Relaxed structures: NiAl with Cu on 2 of 10 Ni sites and Sn on 1 of 10 Al sites

The cell and atoms relaxed within their starting symmetry. The learned potential PET-MAD chose the sites of any additives.

The crystal (Al9Cu2Ni8Sn), relaxed in r2SCAN:
20
Lattice="6.4941 -0.0116 -0.0081 -2.6082 5.9738 0.0012 -1.3057 -0.5683 6.3583" pbc="T T T"
Cu 3.809 5.95 0.054
Al 3.248 3.522 0.303
Cu 2.626 1.139 0.739
Al -0.633 4.616 0.992
Ni 5.179 2.235 1.263
Al 1.938 5.787 1.628
Ni 1.31 3.379 1.891
Al 0.621 1.026 2.239
Ni 3.899 4.508 2.451
Al 3.246 2.164 2.896
Ni 2.631 -0.269 3.112
Al -0.646 3.25 3.469
Ni 5.132 0.9 3.78
Al 1.899 4.398 4.076
Ni 1.289 2.075 4.432
Sn -1.962 5.544 4.751
Ni 3.865 3.068 5.095
Al 3.258 0.728 5.371
Ni 0.056 4.237 5.74
Al -0.683 1.912 6.033
